Relaxed structures from a DFT study of the reaction Si-CH3 + H2S → Si-SH + CH4 of one molecule with one Si-CH3 bond in organosilicate glass (SiCOH) with two methyl groups to three Si (modelled as Si27C18O45H54)

They can include metastable forms, forms that only their symmetry keeps from distorting, and reference structures, such as a clean host or a free molecule. Many lattices were held, and may come from another functional. Learned potentials proposed many of the starting structures, and made any amorphous part.

A cell of the film with the gas or its products, at a minimum along the reaction's path (18 C, 56 H, 45 O, 1 S and 27 Si atoms), relaxed in r2SCAN+rVV10:
147
Lattice="12.1381 -0.1756 0.0355 -0.1779 12.2876 0.3125 0.0369 0.3095 12.2571" pbc="T T T"
O 1.133 7.278 0.199
H 10.853 5.107 0.362
H 9.306 3.128 0.642
H 3.994 9.598 0.626
C 4.447 10.596 0.582
C 9.855 2.201 0.822
O 1.927 11.803 0.779
H 9.128 1.395 0.968
Si 10.675 9.279 1.017
H 5.457 10.535 0.995
O 4.139 1.037 1.105
O 7.164 4.506 1.106
O 4.767 6.871 1.218
Si 5.549 1.783 1.304
C 11.388 5.155 1.315
H 8.588 10.532 1.325
O 11.7 10.521 1.3
H 12.054 4.29 1.359
H 8.313 8.783 1.384
Si 0.183 6.896 1.468
Si 3.38 11.8 1.475
O 11.275 7.945 1.71
C 8.998 9.583 1.684
O 6.665 0.694 1.779
H 10.403 2.319 1.763
H 10.647 5.065 2.117
O 5.49 2.967 2.418
Si 6.594 4.173 2.618
O 1.124 6.761 2.783
Si 5.031 6.809 2.802
H 9.001 9.618 2.777
O 3.226 11.459 3.057
O 5.816 5.466 3.206
O 5.943 8.082 3.23
O 8.72 0.019 3.254
O 6.494 10.655 3.291
H 8.509 2.837 3.403
O 2.212 9.075 3.418
Si 6.933 12.211 3.441
H 11.603 12.095 3.526
O 3.634 6.843 3.609
C 7.95 3.709 3.754
Si 2.163 7.489 3.769
H 8.65 4.545 3.869
H 11.129 10.446 3.908
H 1.323 1.105 3.954
H 0.959 2.834 4.147
Si 3.009 10.289 4.139
Si 5.943 9.401 4.153
H 2.614 2.243 4.34
C 11.181 11.461 4.31
O 6.414 0.566 4.438
H 10.942 6.018 4.357
C 1.562 2.001 4.529
H 7.548 3.477 4.745
O 4.442 9.722 4.656
H 10.859 7.739 4.753
Si 9.532 12.039 4.847
C 10.963 6.736 5.181
H 11.875 11.438 5.157
O 1.677 7.31 5.292
O 9.762 1.152 5.357
O 2.22 10.828 5.435
O 6.877 9.168 5.456
H 10.088 6.551 5.814
O 8.858 10.879 5.769
Si 5.925 0.368 5.988
H 10.248 4.131 6.043
Si 0.38 6.781 6.124
Si 1.306 1.798 6.344
H 6.567 6.995 6.34
O 4.162 12.358 6.283
H 5.804 2.758 6.514
O 0.678 5.233 6.536
Si 7.597 10.196 6.524
O 11.89 1.626 6.84
Si 10.286 1.794 6.76
H 3.791 5.519 6.781
Si 2.82 11.577 6.77
O 1.919 0.405 6.915
C 9.824 3.567 6.877
H 8.739 3.705 6.871
O 6.521 11.355 6.925
C 6.243 1.873 6.988
H 7.311 2.043 7.139
O 2.065 3.032 7.087
S 6.75 5.914 7.12
H 8.084 6.054 7.083
O 0.266 7.704 7.451
Si 1.715 4.532 7.589
H 8.924 8.518 7.626
C 3.274 5.498 7.747
H 10.228 3.987 7.806
H 3.868 9.62 7.795
O 9.578 0.955 7.958
H 5.778 1.76 7.974
C 8.17 9.236 7.967
H 3.083 6.531 8.055
C 3.156 10.385 8.122
H 7.356 8.678 8.435
H 2.235 9.886 8.438
H 3.952 5.048 8.481
H 8.643 9.875 8.716
O 0.895 4.429 8.993
Si -0.031 7.884 9.029
H 3.576 10.894 8.996
H 9.76 6.944 9.067
O 11.841 9.302 9.293
Si 9.543 0.387 9.471
H 10.873 5.635 9.526
H 7.21 4.094 9.612
C 10.668 6.705 9.632
H 7.083 11.776 9.586
O 1.32 7.47 9.832
O 10.199 11.276 9.809
H 2.135 1.751 10.048
H 6.317 7.636 10.042
H 7.27 1.043 10.129
H 3.4 2.986 10.169
C 7.628 12.382 10.317
H 8.127 5.392 10.383
Si 11.308 10.295 10.438
O 10.26 1.456 10.455
Si 1.19 3.966 10.524
C 7.73 4.383 10.534
C 2.456 2.639 10.605
H 8.57 3.697 10.672
H 10.455 6.916 10.686
O 0.384 11.352 11.043
C 6.233 7.909 11.1
O 11.9 3.354 11.202
Si 1.919 6.88 11.207
O 3.494 7.215 11.218
H 6.001 8.977 11.164
O 1.696 5.286 11.334
H 7.6 11.862 11.282
H 2.661 2.345 11.638
O 5.259 5.29 11.649
H 7.211 7.746 11.567
O 10.647 9.414 11.643
Si 11.053 2.074 11.726
H 4.555 11.188 11.782
Si 6.545 4.325 11.934
Si 4.93 6.876 11.882
O 6.034 2.779 12.155
O 12.116 0.986 12.296
Si 0.453 11.983 12.547

A cell of the film with the gas or its products, at a minimum along the reaction's path (18 C, 56 H, 45 O, 1 S and 27 Si atoms), relaxed in r2SCAN+rVV10:
147
Lattice="12.1381 -0.1756 0.0355 -0.1779 12.2876 0.3125 0.0369 0.3095 12.2571" pbc="T T T"
H 10.633 5.086 0.449
O 2.141 11.863 0.44
H 9.342 3.001 0.543
H 4.222 9.595 0.537
C 4.638 10.606 0.452
C 9.936 2.114 0.772
O 5.08 6.942 0.806
Si 10.802 9.389 0.787
H 8.961 11.01 0.843
O 4.321 1.049 0.932
H 5.645 10.594 0.875
O 7.326 4.513 0.972
O -0.119 10.616 1.045
H 9.257 1.325 1.106
H 8.366 9.354 1.072
Si 5.707 1.826 1.163
C 9.177 10.045 1.316
Si 3.528 11.83 1.263
C 11.138 5.19 1.414
H 11.791 4.323 1.538
Si -0.023 6.912 1.454
H 10.59 2.361 1.614
O 11.113 8.014 1.584
O 6.837 0.789 1.719
O 5.568 3.035 2.241
H 10.374 5.168 2.198
Si 5.1 6.892 2.415
H 9.159 10.199 2.396
Si 6.658 4.248 2.453
O 0.955 6.846 2.747
O 3.228 11.505 2.829
O 5.844 5.562 2.937
O 5.944 8.18 2.916
O 3.601 6.906 3.008
Si 7.191 -0.026 3.069
O 2.19 9.131 3.184
O 6.55 10.724 3.155
O 8.785 0.026 3.326
H 8.578 2.999 3.355
H 11.561 11.774 3.434
Si 2.199 7.538 3.492
C 7.932 3.815 3.698
H 8.563 4.68 3.933
Si 5.954 9.432 3.927
H 10.985 10.193 3.941
Si 3.011 10.328 3.904
H 0.682 1.268 3.995
H 2.325 1.9 4.16
O 6.429 0.607 4.347
H 0.944 2.993 4.325
C 11.153 11.22 4.284
O 4.443 9.746 4.405
C 1.301 1.979 4.543
H 11.081 6.084 4.49
H 7.453 3.489 4.626
H 11.111 7.805 4.907
Si 9.577 11.921 4.904
O 2.002 7.298 5.075
H 11.916 11.173 5.067
O 6.854 9.12 5.229
O 2.238 10.85 5.216
C 11.247 6.794 5.305
O 9.921 0.987 5.471
O 4.316 0.119 5.805
O 8.841 10.779 5.801
Si 5.915 0.337 5.875
H 10.39 4.009 5.917
Si 0.78 6.764 6.012
H 10.483 6.626 6.072
O 1.07 5.196 6.335
Si 1.288 1.709 6.366
Si 7.507 10.072 6.395
H 5.849 2.683 6.547
Si 2.845 11.534 6.58
H 8.828 3.703 6.698
O 1.901 0.273 6.817
Si 10.346 1.751 6.846
C 9.905 3.531 6.774
O 6.433 11.254 6.75
C 6.284 1.768 6.963
O 2.192 2.887 7.044
H 4.106 5.309 6.966
O 11.943 1.59 7.057
H 7.357 1.913 7.107
O 0.888 7.639 7.384
H 3.876 9.477 7.413
Si 1.897 4.412 7.507
H 8.428 8.117 7.491
H 10.271 4.024 7.682
C 7.91 9.018 7.835
H 5.833 1.61 7.95
C 3.489 5.266 7.871
C 3.298 10.295 7.855
O 9.572 1.048 8.094
H 3.305 6.293 8.205
H 2.407 9.878 8.329
H 7.004 8.708 8.363
H 8.571 9.528 8.54
H 4.063 4.75 8.648
H 3.91 10.762 8.635
O 0.88 4.391 8.78
Si 0.355 7.863 8.882
O 0.09 9.443 9.123
H 7.097 11.457 9.131
S 10.69 6.601 9.218
H 5.201 7.495 9.318
O 10.36 11.088 9.395
H 7.772 4.66 9.53
Si 9.35 12.348 9.685
O 1.536 7.359 9.876
H 2.288 1.839 10.02
H 10.164 7.566 9.992
C 7.621 11.813 10.021
H 7.243 0.38 10.112
H 4.215 8.629 10.24
Si 11.52 10.29 10.187
H 8.381 3.17 10.261
Si 0.861 3.833 10.307
C 5.078 7.957 10.303
H 3.241 3.291 10.375
C 8.121 4.214 10.467
H 5.962 8.561 10.517
C 2.317 2.754 10.623
O 11.568 2.945 10.631
O 10.054 0.804 10.715
H 9.043 4.729 10.752
H 7.599 11.022 10.78
O 0.476 11.486 10.789
H 7.862 6.928 10.856
H 8.427 8.578 11.186
O 0.9 5.143 11.273
O 5.614 5.305 11.31
Si 1.658 6.559 11.281
O 10.859 9.443 11.415
Si 10.961 1.803 11.615
O 3.207 6.269 11.576
Si 4.773 6.671 11.584
C 8.202 7.61 11.636
H 4.751 11.149 11.641
H 2.385 2.469 11.675
Si 6.818 4.306 11.765
O 6.226 2.791 12.014
H 9.101 7.208 12.108
O 0.084 1.145 12.193
Si 0.635 12.008 12.33
O 0.979 7.475 12.422
H 7.425 7.723 12.392

A cell of the film after the reaction, with the volatile product taken out (17 C, 52 H, 45 O, 1 S and 27 Si atoms), relaxed in r2SCAN+rVV10:
142
Lattice="12.1381 -0.1756 0.0355 -0.1779 12.2876 0.3125 0.0369 0.3095 12.2571" pbc="T T T"
C 4.514 10.518 0.428
H 9.364 3.083 0.504
H 4.04 9.529 0.457
O 2.008 11.746 0.557
C 9.933 2.17 0.694
O 4.216 0.965 0.941
H 9.223 1.353 0.866
Si 10.732 9.261 0.867
H 5.509 10.439 0.874
O 7.189 4.474 0.97
C 11.434 5.125 1.124
O 4.734 6.749 1.124
O 11.782 10.484 1.135
Si 5.617 1.719 1.165
H -0.039 4.436 1.151
H 8.355 8.821 1.208
H 8.682 10.562 1.211
Si 0.226 6.861 1.302
Si 3.44 11.735 1.295
O 11.317 7.913 1.54
C 9.062 9.589 1.54
H 10.493 2.317 1.623
O 6.743 0.653 1.664
H 10.676 5.035 1.911
O 5.526 2.913 2.267
Si 6.627 4.119 2.48
O 1.153 6.707 2.627
H 9.056 9.588 2.632
Si 5.04 6.729 2.701
O 3.245 11.404 2.874
O 5.858 5.401 3.106
O 5.937 8.025 3.085
O 6.504 10.594 3.124
H 8.568 2.785 3.192
O 2.268 9.01 3.229
Si 6.958 12.139 3.326
H 11.562 11.789 3.401
O 3.65 6.755 3.52
O 8.561 12.206 3.521
C 7.994 3.626 3.594
Si 2.186 7.435 3.619
H 0.703 1.337 3.827
H 8.68 4.465 3.754
H 2.356 1.924 4.046
Si 5.956 9.348 4.006
Si 3.031 10.238 3.961
H 11.029 10.212 3.963
H 1.002 3.058 4.147
H 10.934 5.976 4.24
O 6.402 0.488 4.306
C 11.15 11.259 4.263
C 1.321 2.037 4.391
O 4.46 9.692 4.51
H 7.601 3.322 4.569
H 10.844 7.691 4.663
Si 9.541 11.943 4.81
C 10.962 6.682 5.075
O 1.67 7.307 5.136
H 11.888 11.275 5.071
O 2.212 10.775 5.239
O 9.84 1.085 5.263
O 6.9 9.136 5.296
H 10.106 6.481 5.727
Si 5.883 0.308 5.847
O 8.839 10.853 5.795
H 10.231 4.089 5.87
Si 0.404 6.728 5.973
O 4.111 12.348 6.115
Si 1.237 1.783 6.215
O 0.744 5.182 6.35
H 5.799 2.699 6.363
Si 7.537 10.13 6.438
H 3.88 5.449 6.603
Si 2.772 11.547 6.576
O 1.839 0.352 6.692
Si 10.267 1.787 6.67
C 9.787 3.558 6.716
H 8.706 3.718 6.694
C 6.22 1.81 6.847
O 6.434 11.28 6.802
O 11.869 1.66 6.85
O 2.103 2.97 6.923
H 7.289 1.96 7.014
O 0.326 7.627 7.325
Si 1.777 4.483 7.411
H 10.183 4.008 7.634
C 3.348 5.433 7.561
H 8.699 8.353 7.632
H 3.755 9.557 7.607
H 5.737 1.71 7.826
O 9.521 0.974 7.865
H 3.158 6.469 7.861
C 7.969 9.123 7.9
C 3.104 10.371 7.945
H 4.01 4.982 8.31
H 7.073 8.622 8.277
H 2.172 9.937 8.317
H 8.399 9.724 8.706
O 0.955 4.424 8.815
H 3.593 10.875 8.785
Si 0.065 7.87 8.886
O 11.876 9.265 9.149
Si 9.545 0.339 9.351
H 7.249 3.936 9.494
H 7.077 11.746 9.49
S 10.569 6.496 9.571
O 10.207 11.226 9.602
O 1.424 7.493 9.679
H 2.222 1.757 9.871
H 3.462 3.013 10.045
H 7.299 0.969 10.107
H 8.016 5.387 10.142
H 6.477 7.619 10.059
C 7.646 12.312 10.236
Si 1.223 3.953 10.348
Si 11.324 10.284 10.269
O 10.3 1.357 10.358
C 2.51 2.645 10.446
C 7.742 4.356 10.38
H 10.12 7.455 10.403
H 8.663 3.79 10.544
O 0.391 11.355 10.862
O 11.941 3.3 11.011
Si 1.977 6.86 11.061
O 3.559 7.168 11.077
C 6.328 7.826 11.122
O 1.714 5.274 11.168
H 6.126 8.895 11.237
H 7.64 11.746 11.174
H 2.689 2.341 11.482
O 5.274 5.208 11.52
O 10.671 9.408 11.486
Si 11.114 2.031 11.586
H 7.268 7.602 11.64
H 4.659 11.11 11.632
Si 6.583 4.27 11.799
Si 4.962 6.792 11.79
O 6.118 2.712 12.02
O 0.059 1.143 12.134
O 1.23 7.573 12.307
H 10.963 5.391 12.414
Si 0.515 11.958 12.376

A cell of the film after the reaction, with the volatile product taken out (17 C, 52 H, 45 O, 1 S and 27 Si atoms), relaxed in r2SCAN+rVV10:
142
Lattice="12.1381 -0.1756 0.0355 -0.1779 12.2876 0.3125 0.0369 0.3095 12.2571" pbc="T T T"
H 10.845 5.091 0.192
H 9.328 3.077 0.509
C 4.451 10.491 0.483
H 4.001 9.494 0.557
C 9.881 2.154 0.697
O 1.945 11.732 0.685
H 9.157 1.344 0.844
Si 10.646 9.266 0.832
H 5.468 10.44 0.881
O 4.184 0.947 0.972
O 7.183 4.43 0.961
O 4.965 6.852 1.044
C 11.371 5.131 1.15
H 8.269 8.805 1.146
Si 5.588 1.701 1.177
H 12.037 4.267 1.204
O 11.689 10.486 1.151
H 8.582 10.55 1.168
Si 0.151 6.877 1.304
Si 3.404 11.719 1.368
O 11.229 7.917 1.506
C 8.967 9.577 1.49
H 10.425 2.28 1.638
O 6.716 0.634 1.673
H 10.624 5.046 1.947
O 5.507 2.899 2.275
Si 6.611 4.104 2.472
O 1.074 6.766 2.636
Si 5.094 6.76 2.641
H 8.956 9.564 2.583
O 3.263 11.413 2.958
O 5.84 5.398 3.07
H 8.529 2.761 3.225
O 5.974 8.019 3.15
O 6.487 10.598 3.184
O 3.633 6.784 3.321
O 2.231 9.041 3.278
Si 6.956 12.143 3.34
H 11.601 11.857 3.396
O 8.564 12.208 3.497
C 7.968 3.621 3.603
Si 2.183 7.445 3.576
H 8.667 4.452 3.745
H 1.009 1.17 3.86
H 11.057 10.252 3.858
Si 3.029 10.235 4.029
H 0.937 2.925 4.125
Si 5.959 9.343 4.064
H 2.491 2.084 4.153
C 11.173 11.279 4.218
O 6.432 0.52 4.324
H 10.975 5.999 4.309
C 1.435 1.997 4.431
H 7.567 3.348 4.583
O 4.45 9.651 4.557
H 10.936 7.724 4.696
Si 9.562 11.945 4.774
H 11.893 11.252 5.043
C 11.042 6.722 5.127
O 1.78 7.218 5.117
O 9.869 1.083 5.234
O 2.231 10.769 5.322
O 6.9 9.146 5.359
H 10.276 4.075 5.78
H 10.2 6.556 5.807
O 8.87 10.852 5.76
Si 5.921 0.334 5.867
Si 0.496 6.753 5.999
O 4.152 12.345 6.14
Si 1.289 1.773 6.254
H 5.784 2.722 6.384
O 0.774 5.215 6.455
Si 7.582 10.157 6.457
Si 10.301 1.789 6.636
C 9.842 3.567 6.644
H 8.762 3.734 6.634
Si 2.824 11.55 6.641
H 3.92 5.433 6.737
O 1.901 0.361 6.774
O 11.9 1.638 6.834
O 6.495 11.323 6.826
C 6.241 1.847 6.858
H 7.31 2.025 6.996
O 2.118 2.979 6.974
O 0.479 7.727 7.304
H 10.252 4.041 7.542
Si 1.797 4.479 7.494
H 8.648 8.312 7.628
C 3.379 5.404 7.689
H 3.858 9.591 7.672
O 9.535 1.008 7.841
H 5.79 1.735 7.851
C 8.062 9.188 7.927
H 3.202 6.436 8.011
C 3.196 10.393 8.015
H 4.026 4.924 8.433
H 2.281 9.943 8.408
H 7.174 8.835 8.456
H 8.667 9.775 8.622
H 3.691 10.918 8.839
O 0.957 4.379 8.889
Si 0.118 7.892 8.862
H 11.171 5.424 9.223
O 11.927 9.277 9.164
Si 9.581 0.355 9.319
H 7.135 11.709 9.433
H 7.193 4.028 9.459
S 10.55 6.594 9.479
O 10.302 11.283 9.554
O 1.423 7.431 9.697
H 6.288 7.467 9.778
H 2.19 1.712 9.957
H 7.323 0.893 10.113
H 3.45 2.95 10.121
H 8.137 5.304 10.238
C 7.693 12.259 10.198
O 10.291 1.393 10.341
Si 11.354 10.299 10.271
Si 1.229 3.919 10.428
C 7.728 4.299 10.378
C 2.496 2.596 10.529
H 8.563 3.602 10.493
C 6.265 7.777 10.828
H 6.044 8.848 10.864
O 0.423 11.335 10.911
O 11.925 3.307 11.071
Si 1.956 6.838 11.104
O 3.53 7.159 11.147
H 7.71 11.652 11.111
O 1.717 5.248 11.232
H 7.269 7.625 11.241
O 5.27 5.196 11.514
O 10.622 9.45 11.452
Si 11.083 2.027 11.605
H 2.677 2.294 11.564
Si 4.997 6.797 11.722
H 4.541 11.059 11.676
Si 6.564 4.236 11.794
O 6.07 2.687 12.022
O 12.161 0.956 12.18
O 1.174 7.567 12.315
Si 0.476 11.944 12.427

A cell of the film after the gas was taken out (18 C, 54 H, 45 O and 27 Si atoms), relaxed in r2SCAN+rVV10:
144
Lattice="12.1381 -0.1756 0.0355 -0.1779 12.2876 0.3125 0.0369 0.3095 12.2571" pbc="T T T"
O 1.092 7.232 0.192
H 10.813 5.057 0.337
H 3.987 9.538 0.624
C 4.441 10.535 0.573
H 9.276 3.07 0.66
O 1.928 11.753 0.687
C 9.839 2.152 0.845
H 9.123 1.341 1.017
Si 10.65 9.257 0.999
H 5.444 10.48 1.004
O 4.128 0.981 1.073
O 7.12 4.482 1.117
O 4.68 6.781 1.228
Si 5.524 1.745 1.297
C 11.338 5.111 1.295
H 8.269 8.844 1.347
O 11.718 10.464 1.277
H 8.615 10.582 1.336
H 12.007 4.249 1.35
Si 3.357 11.748 1.432
Si 0.129 6.853 1.453
O 11.216 7.901 1.677
C 8.984 9.607 1.672
O 6.651 0.684 1.803
H 10.402 2.293 1.774
H 10.59 5.023 2.089
O 5.429 2.939 2.4
Si 6.537 4.136 2.621
O 1.06 6.721 2.776
Si 4.963 6.758 2.811
H 8.978 9.615 2.765
O 3.153 11.42 3.011
O 5.772 5.428 3.228
O 5.86 8.052 3.2
O 6.43 10.618 3.248
O 8.659 -0.043 3.325
H 8.466 2.797 3.357
O 2.171 9.028 3.383
H 11.499 11.89 3.533
Si 6.877 12.164 3.457
O 3.569 6.784 3.621
C 7.888 3.638 3.753
Si 2.102 7.449 3.759
H 8.573 4.476 3.924
H 1.001 1.134 3.965
H 10.974 10.288 4.03
Si 5.879 9.371 4.125
Si 2.946 10.255 4.102
H 0.782 2.88 4.208
H 2.397 2.165 4.281
H 10.891 5.919 4.37
C 11.083 11.323 4.37
O 6.327 0.493 4.451
C 1.344 1.998 4.536
O 4.383 9.712 4.633
H 7.483 3.332 4.722
H 10.796 7.646 4.73
Si 9.466 11.981 4.921
C 10.906 6.654 5.181
H 11.81 11.315 5.187
O 1.608 7.294 5.281
O 9.75 1.114 5.391
O 6.826 9.156 5.414
O 2.142 10.793 5.388
H 10.036 6.475 5.82
O 8.771 10.875 5.893
Si 5.821 0.308 5.997
H 10.176 4.101 6.021
Si 0.33 6.729 6.116
O 4.051 12.342 6.278
Si 1.194 1.775 6.359
H 5.74 2.699 6.512
O 0.669 5.187 6.517
Si 7.482 10.143 6.549
Si 2.711 11.541 6.736
Si 10.207 1.79 6.801
H 3.8 5.46 6.805
O 1.791 0.353 6.871
C 9.74 3.566 6.868
H 8.659 3.729 6.861
O 6.383 11.283 6.948
O 11.81 1.648 6.951
C 6.163 1.812 6.994
O 2.032 2.976 7.075
H 7.233 1.961 7.156
O 0.208 7.643 7.449
Si 1.694 4.481 7.578
H 8.763 8.42 7.632
H 10.152 4.006 7.784
C 3.261 5.432 7.758
H 3.72 9.561 7.758
O 9.466 0.974 7.996
H 5.686 1.711 7.976
C 7.977 9.104 7.969
H 3.067 6.464 8.07
C 3.035 10.349 8.09
H 7.13 8.506 8.317
H 2.104 9.881 8.422
H 3.917 4.971 8.507
H 8.374 9.681 8.808
O 0.862 4.386 8.976
H 9.725 6.877 9.045
Si -0.079 7.835 9.025
H 3.481 10.851 8.955
O 11.799 9.254 9.281
Si 9.471 0.327 9.479
H 7.215 4.128 9.613
H 10.832 5.593 9.573
C 10.619 6.665 9.641
H 7.006 11.73 9.583
O 10.138 11.221 9.735
O 1.277 7.422 9.824
H 2.105 1.707 10.039
H 6.308 7.617 10.1
H 7.213 0.939 10.222
H 3.359 2.952 10.186
C 7.567 12.288 10.34
H 8.139 5.383 10.449
Si 11.25 10.266 10.401
O 10.199 1.35 10.502
Si 1.136 3.915 10.508
C 2.409 2.597 10.603
C 7.722 4.377 10.553
H 8.553 3.675 10.675
H 10.384 6.91 10.682
O 0.314 11.345 10.998
O 11.84 3.288 11.164
Si 1.868 6.826 11.199
O 3.448 7.145 11.204
C 6.187 7.869 11.158
H 5.947 8.934 11.228
O 1.627 5.235 11.329
H 7.559 11.707 11.27
H 2.597 2.302 11.639
O 5.225 5.235 11.638
O 10.592 9.406 11.624
Si 11.016 2.012 11.735
H 7.151 7.705 11.653
H 4.565 11.114 11.772
Si 6.523 4.289 11.939
Si 4.873 6.813 11.893
O 6.034 2.737 12.153
O 12.1 0.948 12.31
Si 0.435 11.944 12.51

A cell of the film with the gas or its products, at a minimum along the reaction's path (18 C, 56 H, 45 O, 1 S and 27 Si atoms), relaxed in r2SCAN+rVV10:
147
Lattice="12.1381 -0.1756 0.0355 -0.1779 12.2876 0.3125 0.0369 0.3095 12.2571" pbc="T T T"
O 11.523 0.267 0.196
H 9.174 3.182 0.291
O 0.942 7.067 0.33
Si 0.214 11.474 0.456
H 8.697 1.502 0.612
C 9.544 2.198 0.586
H 10.854 4.758 0.73
O 1.655 11.983 0.9
O 6.984 4.519 1.053
Si 10.655 9.019 1.265
Si 3.217 11.942 1.288
O 3.796 1.201 1.352
Si 5.257 1.882 1.38
O 4.479 6.778 1.35
O 11.796 10.174 1.527
H 9.924 2.286 1.607
H 0.067 4.208 1.568
C 11.47 4.842 1.63
H 8.723 10.475 1.597
O 6.321 0.694 1.683
Si 0.141 6.657 1.686
H 8.27 8.776 1.78
O 11.151 7.635 1.94
C 9.054 9.509 1.993
O 5.413 3.019 2.526
H 10.819 4.694 2.497
Si 6.54 4.216 2.611
O 3.418 11.03 2.606
O 1.179 6.656 2.929
Si 4.941 6.804 2.892
O 5.891 8.098 3.14
H 9.13 9.602 3.083
O 6.487 10.662 3.135
H 10.945 11.729 3.06
H 11.293 1.149 3.172
O 8.311 0.427 3.294
H 8.551 2.956 3.26
O 5.809 5.503 3.258
Si 6.605 12.261 3.363
C 11.097 0.149 3.577
C 7.998 3.818 3.638
H 8.666 4.687 3.655
O 2.156 8.99 3.659
H 1.546 1.473 3.815
O 3.648 6.836 3.858
Si 2.134 7.401 3.985
Si 5.971 9.424 4.049
Si 3.097 10.265 3.98
H 11.866 9.863 4.195
O 5.86 0.395 4.316
H 1.507 3.192 4.261
Si 9.47 0.166 4.408
H 10.833 6.92 4.44
H 2.968 2.234 4.528
C 1.872 2.201 4.56
O 4.494 9.747 4.629
H 11.723 12.187 4.585
H 7.705 3.603 4.669
H 10.895 5.177 4.811
O 2.4 11.231 5.051
C 10.899 6.184 5.242
O 6.975 9.247 5.301
O 9.405 1.375 5.494
O 1.585 7.132 5.474
S 11.795 9.504 5.485
O 8.909 11.04 5.455
H 10.521 9.913 5.594
H 9.997 6.288 5.857
Si 5.796 0.333 5.959
Si 1.301 1.816 6.272
H 5.53 2.733 6.263
Si 0.268 6.555 6.255
Si 7.717 10.308 6.307
O 11.828 1.748 6.444
H 7.235 2.264 6.452
Si 2.667 11.532 6.642
C 6.206 1.974 6.674
O 4.135 12.226 6.749
O 1.73 0.33 6.771
Si 10.263 1.73 6.839
H 9.771 4.129 6.756
O 0.667 5.056 6.75
O 6.66 11.458 6.768
H 3.781 5.347 7.133
O 2.012 2.869 7.292
H 9.008 8.519 7.285
H 3.383 9.318 7.39
C 9.747 3.353 7.526
O 0.01 7.474 7.576
H 1.637 9.533 7.611
C 8.413 9.343 7.696
C 2.606 10.03 7.691
H 6.066 1.96 7.76
Si 1.659 4.357 7.826
O 9.948 0.516 7.882
H 8.739 3.319 7.951
C 3.208 5.328 8.067
H 10.445 3.643 8.318
H 2.984 6.363 8.344
H 7.617 8.911 8.311
H 9.065 9.939 8.337
H 2.77 10.289 8.743
H 3.848 4.904 8.85
H 9.524 6.757 9.149
O 0.785 4.206 9.2
Si 11.869 7.491 9.192
Si 9.611 0.247 9.443
O 11.627 9.088 9.46
H 7.102 11.778 9.496
H 7.354 1.21 9.601
H 6.819 4.144 9.564
H 10.6 5.449 9.679
C 7.805 0.232 9.795
C 10.406 6.523 9.756
O 1.072 7.222 9.956
H 3.427 2.869 10.107
O 10.039 11.077 10.143
H 2.204 1.591 10.179
O 10.336 1.431 10.292
H 6.079 8.038 10.289
H 7.972 5.218 10.362
H 8.135 3.464 10.536
C 7.414 4.283 10.474
C 2.555 2.51 10.663
Si 1.219 3.764 10.706
Si 11.173 10.058 10.66
H 10.169 6.765 10.799
O 0.281 11.106 11.226
H 7.447 12.281 11.163
Si 1.755 6.73 11.327
O 3.28 7.262 11.303
H 4.276 12.276 11.311
C 6.01 8.088 11.381
O 12.038 3.024 11.503
O 1.706 5.118 11.476
O 5.081 5.401 11.623
Si 10.911 1.887 11.742
H 2.883 2.276 11.676
H 5.807 9.126 11.66
H 6.989 7.817 11.794
H 3.81 10.639 11.805
Si 6.285 4.35 11.919
O 10.568 9.172 11.891
Si 4.707 6.944 11.997
O 5.643 2.868 12.202
C 4.251 11.579 12.156
H 5.28 11.385 12.472
